Relaxed crystal structures

Gd2Nb2O7 (Fd-3m), relaxed in r2SCAN:
{"group": "Fd-3m", "origin": 2, "cell": {"a": 10.402}, "sites": [["Gd", "16d", 0.5, 0.5, 0.5], ["Nb", "16c", 0, 0, 0], ["O", "48f", 0.3403, 0.125, 0.125], ["O", "8b", 0.375, 0.375, 0.375]]}

Gd2Nb2O7 (Fd-3m), relaxed in r2SCANh:
{"group": "Fd-3m", "origin": 2, "cell": {"a": 10.391}, "sites": [["Gd", "16d", 0.5, 0.5, 0.5], ["Nb", "16c", 0, 0, 0], ["O", "48f", 0.3398, 0.125, 0.125], ["O", "8b", 0.375, 0.375, 0.375]]}

Li3Nb2O6 (R32), relaxed in r2SCAN:
{"group": "R32", "cell": {"a": 5.085, "c": 14.495}, "sites": [["Li", "3a", 0, 0, 0], ["Li", "6c", 0, 0, 0.4238], ["Nb", "6c", 0, 0, 0.2438], ["O", "9d", 0.3852, 0, 0], ["O", "9e", 0.6533, 0, 0.5]]}

HfNbO4 (I41md), relaxed in PBEsol:
{"group": "I4_1md", "cell": {"a": 6.806, "c": 6.289}, "sites": [["Nb", "4a", 0, 0, 0], ["Hf", "4a", 0, 0, 0.4981], ["O", "8b", 0, 0.2003, 0.2355], ["O", "8b", 0, 0.1959, 0.7464]]}

ZrNbO4 (I41md), relaxed in r2SCAN:
{"group": "I4_1md", "cell": {"a": 6.839, "c": 6.364}, "sites": [["Nb", "4a", 0, 0, 0], ["Zr", "4a", 0, 0, 0.4985], ["O", "8b", 0, 0.2004, 0.233], ["O", "8b", 0, 0.195, 0.7476]]}

ZrNbO4 (C2/c), relaxed in r2SCAN:
{"group": "C2/c", "cell": {"a": 6.916, "b": 10.515, "c": 5.078, "beta": 132.67}, "sites": [["Zr", "4e", 0, 0.1184, 0.25], ["Nb", "4e", 0, 0.6453, 0.25], ["O", "8f", 0.2259, 0.036, 0.1496], ["O", "8f", 0.2324, 0.281, 0.2411]]}

ZrNbO4 (P-421m), relaxed in r2SCAN:
{"group": "P-42_1m", "cell": {"a": 4.869, "c": 12.456}, "sites": [["Nb", "2c", 0, 0.5, 0.0432], ["Nb", "2c", 0, 0.5, 0.8214], ["Zr", "2c", 0, 0.5, 0.3021], ["Zr", "2c", 0, 0.5, 0.564], ["O", "4e", 0.2217, 0.7217, 0.9297], ["O", "4e", 0.2089, 0.7089, 0.1767], ["O", "4e", 0.1946, 0.6946, 0.6945], ["O", "4e", 0.1936, 0.6936, 0.4336]]}

ZrNbO4 (P-1), relaxed in r2SCAN:
{"group": "P-1", "cell": {"a": 5.13, "b": 5.108, "c": 5.343, "alpha": 89.35, "beta": 101.37, "gamma": 88.91}, "sites": [["Nb", "2i", 0.2762, 0.0493, 0.2039], ["Zr", "2i", 0.2814, 0.4552, 0.7095], ["O", "2i", 0.0678, 0.319, 0.3553], ["O", "2i", 0.0649, 0.1712, 0.8569], ["O", "2i", 0.4397, 0.7601, 0.4807], ["O", "2i", 0.4449, 0.7505, 0.9811]]}

ZrNbO4 (P-1), relaxed in r2SCAN:
{"group": "P-1", "cell": {"a": 5.093, "b": 7.387, "c": 7.413, "alpha": 87.84, "beta": 82.06, "gamma": 82.5}, "sites": [["Zr", "2i", 0.2236, 0.3804, 0.3277], ["Zr", "2i", 0.2262, 0.8341, 0.3771], ["Nb", "2i", 0.217, 0.324, 0.8796], ["Nb", "2i", 0.2202, 0.8732, 0.8348], ["O", "2i", 0.0475, 0.3651, 0.6128], ["O", "2i", 0.0524, 0.1131, 0.3642], ["O", "2i", 0.0563, 0.6116, 0.8691], ["O", "2i", 0.0664, 0.8699, 0.1126], ["O", "2i", 0.416, 0.0886, 0.7658], ["O", "2i", 0.4348, 0.7694, 0.5938], ["O", "2i", 0.4413, 0.2642, 0.0828], ["O", "2i", 0.4558, 0.5882, 0.2683]]}
